Relaxed structures from a DFT study of a free-standing (011) film of 8 cation layers cut from polar orthorhombic (Pca21) Hf0.5Zr0.5O2; polar axis c, Hf and Zr in alternate planes, with 2 × (OH⁻ added on the positive face and H⁺ added on the negative face) per 37 Å² cell

They can include metastable forms, forms that only their symmetry keeps from distorting, and reference structures, such as a clean host or a free molecule. Many lattices were held, and may come from another functional. Learned potentials proposed many of the starting structures, and made any amorphous part.

A film (4 H, 8 Hf, 34 O and 8 Zr atoms), relaxed in r2SCAN+rVV10:
54
Lattice="5.2481 0 0 0.0182 7.1418 0 0 0 28" pbc="T T F"
H 1.67 5.539 7.003
H 3.759 5.596 6.977
O 4.71 5.462 7.133
O 3.98 1.63 7.631
O 1.911 6.219 7.639
O 1.203 1.972 8.014
Hf 0.08 0.202 8.136
Zr 4.936 3.415 8.162
O 3.059 3.815 8.775
Hf 2.689 1.756 9.495
O 0.574 4.509 9.538
O 3.854 7.015 9.505
Zr 2.415 5.463 9.822
O 1.208 0.178 9.854
O 4.599 2.266 10.217
O 1.964 2.674 11.131
O 3.888 5.135 11.255
Hf 0.17 3.645 11.517
Zr 5.022 7.02 11.506
O 1.326 5.511 11.656
O 3.12 0.356 12.083
O 0.492 1.119 12.871
O 3.946 3.373 12.997
Zr 2.421 1.848 13.238
Hf 2.798 5.28 13.188
O 1.275 3.743 13.37
O 4.702 5.958 13.588
O 2.081 6.645 14.5
O 3.878 1.626 14.81
Zr 5.058 3.511 14.884
Hf 0.162 0.075 14.98
O 1.29 1.974 15.157
O 3.159 4.347 15.2
O 0.489 5.111 15.989
Hf 2.769 1.739 16.606
O 3.949 7.008 16.575
Zr 2.391 5.434 16.673
O 1.288 0.227 16.954
O 4.562 2.77 16.987
O 1.943 3.371 17.566
O 3.835 5.175 18.389
Zr 5.039 7.052 18.358
Hf 0.187 3.625 18.544
O 3.245 1.086 18.674
O 1.234 5.521 18.716
O 0.572 1.641 19.268
Hf 2.704 5.296 20.134
Zr 2.305 1.694 20.247
O 4.019 3.433 20.416
O 1.509 3.678 20.545
O 4.513 6.448 20.468
H 4.822 3.433 20.969
H 0.064 6.537 21.014
O 1.98 7.01 21.023

A film (4 H, 8 Hf, 34 O and 8 Zr atoms), relaxed in r2SCAN+rVV10:
54
Lattice="5.2481 0 0 0.0182 7.1418 0 0 0 28.1" pbc="T T F"
H 3.718 5.461 7.017
O 4.669 5.416 7.218
H 2.525 7.05 7.387
O 1.933 6.324 7.644
O 3.963 1.567 7.678
O 1.192 1.943 8.087
Hf 0.079 0.157 8.201
Zr 4.935 3.397 8.206
O 3.059 3.787 8.849
Hf 2.679 1.75 9.584
O 0.578 4.52 9.56
O 3.845 7.009 9.584
O 1.185 0.171 9.948
Zr 2.422 5.459 9.869
O 4.593 2.266 10.281
O 1.951 2.668 11.204
O 3.883 5.127 11.311
Hf 0.161 3.647 11.574
Zr 5.019 7.01 11.576
O 1.328 5.492 11.707
O 3.113 0.354 12.148
O 0.489 1.099 12.949
O 3.942 3.363 13.054
Hf 2.79 5.267 13.248
Zr 2.413 1.842 13.304
O 1.265 3.734 13.431
O 4.696 5.941 13.649
O 2.076 6.624 14.568
O 3.872 1.615 14.871
Zr 5.051 3.499 14.946
Hf 0.157 0.063 15.041
O 1.285 1.963 15.22
O 3.151 4.329 15.26
O 0.481 5.096 16.055
O 3.944 6.996 16.635
Hf 2.764 1.727 16.669
Zr 2.386 5.422 16.732
O 1.282 0.215 17.013
O 4.558 2.756 17.048
O 1.939 3.358 17.63
O 3.83 5.162 18.448
Zr 5.035 7.039 18.418
Hf 0.182 3.614 18.604
O 3.239 1.071 18.735
O 1.231 5.51 18.775
O 0.567 1.628 19.328
Hf 2.699 5.284 20.194
Zr 2.3 1.683 20.306
O 4.013 3.419 20.475
O 4.511 6.432 20.527
O 1.503 3.667 20.604
H 4.815 3.42 21.029
H 0.06 6.523 21.075
O 1.976 6.999 21.083

A film (4 H, 8 Hf, 34 O and 8 Zr atoms), relaxed in r2SCAN+rVV10:
54
Lattice="5.2481 0 0 0.0182 7.1418 0 0 0 28.2" pbc="T T F"
H 3.724 5.466 6.984
O 4.675 5.421 7.185
H 2.531 7.055 7.355
O 3.971 1.573 7.642
O 1.939 6.329 7.612
O 1.198 1.948 8.054
Hf 0.085 0.162 8.168
Zr 4.941 3.402 8.172
O 3.066 3.793 8.815
O 0.584 4.525 9.527
Hf 2.684 1.756 9.551
O 3.85 7.016 9.552
Zr 2.428 5.465 9.836
O 1.191 0.175 9.915
O 4.598 2.27 10.25
O 1.954 2.669 11.171
O 3.889 5.135 11.278
Hf 0.166 3.652 11.54
Zr 5.025 7.014 11.544
O 1.334 5.497 11.675
O 3.122 0.354 12.126
O 0.496 1.096 12.923
O 3.945 3.371 13.018
Hf 2.793 5.274 13.22
Zr 2.42 1.846 13.279
O 1.273 3.735 13.396
O 4.704 5.932 13.626
O 2.083 6.627 14.542
O 3.877 1.628 14.835
Zr 5.056 3.509 14.907
Hf 0.159 0.07 15.006
O 1.286 1.972 15.2
O 3.151 4.323 15.242
O 0.503 5.079 16.036
Hf 2.769 1.726 16.648
O 3.977 7.007 16.582
Zr 2.397 5.425 16.714
O 1.305 0.211 16.985
O 4.554 2.771 17.003
O 1.938 3.299 17.709
O 3.864 5.237 18.379
Zr 5.092 7.053 18.394
Hf 0.071 3.606 18.584
O 3.282 1.015 18.673
O 1.263 5.473 18.756
O 0.564 1.657 19.373
Hf 2.78 5.317 20.144
Zr 2.391 1.786 20.218
O 3.846 3.445 20.232
O 4.69 6.231 20.481
O 1.446 3.778 20.891
O 2.317 7.133 21.068
H 0.529 3.913 21.182
H 4.797 6.841 21.216

A film (4 H, 8 Hf, 34 O and 8 Zr atoms), relaxed in r2SCAN+rVV10:
54
Lattice="5.2481 0 0 0.0182 7.1418 0 0 0 28.2" pbc="T T F"
H 3.148 1.451 7.018
H 2.171 5.652 6.991
O 4.938 5.365 7.138
O 4.065 1.58 7.309
O 2.065 6.265 7.723
O 1.218 1.912 7.971
Zr 5.018 3.571 7.99
Hf 0.141 0.038 8.058
O 3.188 3.7 8.828
O 3.889 7.025 9.446
O 0.664 4.344 9.533
Hf 2.688 1.75 9.618
O 1.224 0.121 9.824
Zr 2.462 5.446 9.812
O 4.558 2.062 10.485
O 1.93 2.587 11.203
O 3.937 5.146 11.222
Zr 5.025 7.076 11.489
Hf 0.146 3.627 11.553
O 1.343 5.493 11.622
O 3.106 0.284 12.151
O 0.5 1.051 12.955
O 3.912 3.384 13.006
Hf 2.79 5.303 13.199
Zr 2.415 1.835 13.299
O 1.259 3.734 13.37
O 4.705 5.887 13.652
O 2.084 6.62 14.557
O 3.879 1.637 14.828
Zr 5.042 3.54 14.903
Hf 0.152 0.068 15.001
O 1.284 1.988 15.192
O 3.128 4.313 15.245
O 0.493 5.084 16.054
Hf 2.765 1.744 16.646
O 3.97 7.02 16.577
Zr 2.396 5.439 16.712
O 1.298 0.228 16.977
O 4.553 2.782 16.997
O 1.937 3.308 17.719
O 3.86 5.252 18.374
Zr 5.088 7.069 18.389
Hf 0.067 3.622 18.578
O 3.276 1.027 18.666
O 1.261 5.49 18.751
O 0.557 1.671 19.371
Hf 2.777 5.334 20.14
Zr 2.386 1.803 20.21
O 3.843 3.461 20.226
O 4.687 6.246 20.476
O 1.443 3.795 20.887
O 2.297 0.009 21.062
H 0.526 3.929 21.177
H 4.794 6.858 21.209
